Relaxed surfaces of Ba3Bi2O8 (R-3m)

Miller indices refer to the conventional cell with roughly a = 6.1 Å, c = 21.8 Å. A slab's termination, or an adsorbate's site, needn't be the most stable one. Unless it was free, the lattice is the bulk crystal's, which may come from another functional.

A (01-15) slab (9 Ba, 6 Bi and 24 O atoms), relaxed in r2SCAN with the first 13 atoms held:
39
Lattice="6.215 0 0 3.1075 11.5156 0 0 0 25.4404" pbc="T T F"
O 3.107 0.077 11.275
O 4.58 8.4 11.525
O 7.85 8.4 11.525
O 3.107 3.197 12.14
Bi 6.215 8.069 12.619
Ba 6.215 3.557 12.737
Ba 3.107 5.833 12.703
Ba 3.107 10.453 12.72
Bi 3.107 1.322 12.821
O 6.215 6.193 13.301
O 1.472 0.991 13.916
O 4.743 0.991 13.916
O 6.215 9.313 14.165
O 1.783 1.008 8.451
O 4.432 1.008 8.451
O 6.215 3.759 8.496
O 6.215 7.421 8.638
Ba 6.215 10.312 9.208
Bi 6.215 0.798 9.285
Ba 3.107 3.081 9.383
Bi 6.215 5.541 9.37
O 3.107 10.279 9.527
Ba 3.107 7.714 9.553
O 1.691 5.405 10.463
O 4.524 5.405 10.463
O 6.215 1.519 11.161
O 3.107 7.871 14.279
O 1.417 3.986 14.977
O 4.798 3.986 14.977
Ba 6.215 1.676 15.887
O 3.107 10.627 15.914
Bi 3.107 3.849 16.07
Ba 6.215 6.309 16.058
Bi 3.107 8.592 16.156
Ba 6.215 10.594 16.232
O 3.107 1.969 16.803
O 3.107 5.631 16.945
O 4.89 8.382 16.989
O 7.54 8.382 16.989

A (01-15) slab (9 Ba, 6 Bi and 24 O atoms), relaxed in r2SCAN with the first 25 atoms held:
39
Lattice="6.215 0 0 3.1075 11.5156 0 0 0 25.4404" pbc="T T F"
O 1.783 1.008 7.201
O 4.432 1.008 7.201
O 6.215 3.759 7.246
O 6.215 7.421 7.388
Bi 6.215 0.798 8.035
Ba 6.215 10.312 7.958
Ba 3.107 3.081 8.133
Bi 6.215 5.541 8.12
Ba 3.107 7.714 8.303
O 3.107 10.279 8.277
O 1.691 5.405 9.213
O 4.524 5.405 9.213
O 6.215 1.519 9.911
O 3.107 0.077 10.025
O 4.58 8.4 10.275
O 7.85 8.4 10.275
O 3.107 3.197 10.89
Bi 6.215 8.069 11.369
Ba 6.215 3.557 11.487
Ba 3.107 5.833 11.453
Ba 3.107 10.453 11.47
Bi 3.107 1.322 11.571
O 6.215 6.193 12.051
O 1.472 0.991 12.666
O 4.743 0.991 12.666
O 6.215 9.544 12.699
O 3.107 7.88 13.004
O 1.412 3.975 13.744
O 4.803 3.975 13.744
Ba 6.215 1.654 14.631
O 3.107 10.611 14.662
Bi 3.107 3.822 14.827
Ba 6.215 6.222 14.844
Bi 3.107 8.577 14.884
Ba 6.215 10.597 14.898
O 3.107 1.942 15.553
O 3.107 5.597 15.717
O 4.915 8.354 15.659
O 7.515 8.354 15.659

A (01-15) slab with H added as an adsorbate (9 Ba, 6 Bi, 1 H and 24 O atoms, net moment 1 μB), relaxed in r2SCAN with the first 25 atoms held:
40
Lattice="6.215 0 0 3.1075 11.5156 0 0 0 25.4404" pbc="T T F"
O 1.783 1.008 7.201
O 4.432 1.008 7.201
O 6.215 3.759 7.246
O 6.215 7.421 7.388
Bi 6.215 0.798 8.035
Ba 6.215 10.312 7.958
Ba 3.107 3.081 8.133
Bi 6.215 5.541 8.12
Ba 3.107 7.714 8.303
O 3.107 10.279 8.277
O 1.691 5.405 9.213
O 4.524 5.405 9.213
O 6.215 1.519 9.911
O 3.107 0.077 10.025
O 4.58 8.4 10.275
O 7.85 8.4 10.275
O 3.107 3.197 10.89
Bi 6.215 8.069 11.369
Ba 6.215 3.557 11.487
Ba 3.107 5.833 11.453
Ba 3.107 10.453 11.47
Bi 3.107 1.322 11.571
O 6.215 6.193 12.051
O 1.472 0.991 12.666
O 4.743 0.991 12.666
O 6.083 9.678 12.514
O 1.764 4.093 13.391
O 2.399 7.608 13.396
O 4.998 3.93 14.159
O 3.331 10.471 14.428
Ba 6.299 1.513 14.685
Ba 6.604 6.134 14.714
Ba 6.186 10.673 14.737
Bi 3.104 3.747 14.868
Bi 3.204 8.531 15.091
O 5.245 8.247 15.318
O 2.809 1.844 15.454
O 2.564 5.237 16.054
O 7.822 9.425 16.471
H 7.395 8.783 17.05

A (01-15) slab with H added as an adsorbate (9 Ba, 6 Bi, 1 H and 24 O atoms, net moment 1 μB), relaxed in r2SCAN with the first 25 atoms held:
40
Lattice="6.215 0 0 3.1075 11.5156 0 0 0 25.4404" pbc="T T F"
O 1.783 1.008 7.201
O 4.432 1.008 7.201
O 6.215 3.759 7.246
O 6.215 7.421 7.388
Bi 6.215 0.798 8.035
Ba 6.215 10.312 7.958
Ba 3.107 3.081 8.133
Bi 6.215 5.541 8.12
Ba 3.107 7.714 8.303
O 3.107 10.279 8.277
O 1.691 5.405 9.213
O 4.524 5.405 9.213
O 6.215 1.519 9.911
O 3.107 0.077 10.025
O 4.58 8.4 10.275
O 7.85 8.4 10.275
O 3.107 3.197 10.89
Bi 6.215 8.069 11.369
Ba 6.215 3.557 11.487
Ba 3.107 5.833 11.453
Ba 3.107 10.453 11.47
Bi 3.107 1.322 11.571
O 6.215 6.193 12.051
O 1.472 0.991 12.666
O 4.743 0.991 12.666
O 6.479 9.487 12.727
O 3.621 7.811 13.082
O 4.553 4.098 13.637
O 1.333 3.997 13.995
Ba 6.141 1.639 14.635
O 3.01 10.589 14.586
Ba 6.017 6.311 14.694
Bi 3.195 8.578 14.899
Ba 6.339 10.584 14.924
Bi 3.098 3.741 15.007
O 3.424 1.701 15.474
O 7.595 8.217 15.609
O 3.459 5.944 15.698
O 4.928 8.536 15.863
H 3.174 6.133 16.6

A (01-15) slab (9 Ba, 6 Bi and 24 O atoms), relaxed in r2SCAN with the first 25 atoms held:
39
Lattice="6.215 0 0 3.1075 11.5156 0 0 0 25.4404" pbc="T T F"
O 1.783 1.008 7.201
O 4.432 1.008 7.201
O 6.215 3.759 7.246
O 6.215 7.421 7.388
Bi 6.215 0.798 8.035
Ba 6.215 10.312 7.958
Ba 3.107 3.081 8.133
Bi 6.215 5.541 8.12
Ba 3.107 7.714 8.303
O 3.107 10.279 8.277
O 1.691 5.405 9.213
O 4.524 5.405 9.213
O 6.215 1.519 9.911
O 3.107 0.077 10.025
O 4.58 8.4 10.275
O 7.85 8.4 10.275
O 3.107 3.197 10.89
Bi 6.215 8.069 11.369
Ba 6.215 3.557 11.487
Ba 3.107 5.833 11.453
Ba 3.107 10.453 11.47
Bi 3.107 1.322 11.571
O 6.215 6.193 12.051
O 1.472 0.991 12.666
O 4.743 0.991 12.666
O 6.377 9.562 12.671
O 3.53 7.749 13.143
O 4.542 4.066 13.443
O 1.257 3.973 14.112
O 2.984 10.602 14.598
Ba 6.118 1.643 14.656
Ba 5.906 6.249 14.815
Bi 3.13 3.792 14.864
Bi 3.117 8.596 14.923
Ba 6.259 10.595 14.886
O 3.391 1.891 15.488
O 7.487 8.242 15.531
O 3.594 5.381 15.949
O 4.859 8.511 15.854

A (01-15) slab (9 Ba, 6 Bi and 24 O atoms), relaxed in HSE06+D4 with the first 25 atoms held:
39
Lattice="6.215 0 0 3.1075 11.5156 0 0 0 25.4404" pbc="T T F"
O 1.783 1.008 7.201
O 4.432 1.008 7.201
O 6.215 3.759 7.246
O 6.215 7.421 7.388
Bi 6.215 0.798 8.035
Ba 6.215 10.312 7.958
Ba 3.107 3.081 8.133
Bi 6.215 5.541 8.12
Ba 3.107 7.714 8.303
O 3.107 10.279 8.277
O 1.691 5.405 9.213
O 4.524 5.405 9.213
O 6.215 1.519 9.911
O 3.107 0.077 10.025
O 4.58 8.4 10.275
O 7.85 8.4 10.275
O 3.107 3.197 10.89
Bi 6.215 8.069 11.369
Ba 6.215 3.557 11.487
Ba 3.107 5.833 11.453
Ba 3.107 10.453 11.47
Bi 3.107 1.322 11.571
O 6.215 6.193 12.051
O 1.472 0.991 12.666
O 4.743 0.991 12.666
O 6.318 9.514 12.699
O 3.399 7.772 13.084
O 4.513 4.081 13.39
O 1.282 3.939 14.149
Ba 6.128 1.6 14.633
O 2.923 10.571 14.596
Bi 3.16 3.764 14.836
Ba 5.935 6.207 14.814
Bi 3.099 8.579 14.872
Ba 6.291 10.539 14.892
O 3.454 1.89 15.46
O 7.518 8.188 15.545
O 4.848 8.478 15.751
O 3.666 5.312 15.931

A (01-15) slab with H added as an adsorbate (9 Ba, 6 Bi, 1 H and 24 O atoms, net moment 1 μB), relaxed in HSE06+D4 with the first 25 atoms held:
40
Lattice="6.215 0 0 3.1075 11.5156 0 0 0 25.4404" pbc="T T F"
O 1.783 1.008 7.201
O 4.432 1.008 7.201
O 6.215 3.759 7.246
O 6.215 7.421 7.388
Bi 6.215 0.798 8.035
Ba 6.215 10.312 7.958
Ba 3.107 3.081 8.133
Bi 6.215 5.541 8.12
Ba 3.107 7.714 8.303
O 3.107 10.279 8.277
O 1.691 5.405 9.213
O 4.524 5.405 9.213
O 6.215 1.519 9.911
O 3.107 0.077 10.025
O 4.58 8.4 10.275
O 7.85 8.4 10.275
O 3.107 3.197 10.89
Bi 6.215 8.069 11.369
Ba 6.215 3.557 11.487
Ba 3.107 5.833 11.453
Ba 3.107 10.453 11.47
Bi 3.107 1.322 11.571
O 6.215 6.193 12.051
O 1.472 0.991 12.666
O 4.743 0.991 12.666
O 6.406 9.462 12.736
O 3.523 7.801 13.046
O 4.509 4.104 13.569
O 1.311 3.964 14.019
Ba 6.139 1.601 14.614
O 2.955 10.55 14.571
Ba 6.018 6.261 14.681
Bi 3.188 8.561 14.852
Ba 6.373 10.535 14.924
Bi 3.106 3.702 14.96
O 3.493 1.686 15.462
O 7.63 8.137 15.581
O 3.542 5.818 15.727
O 4.921 8.509 15.775
H 3.201 6.019 16.602
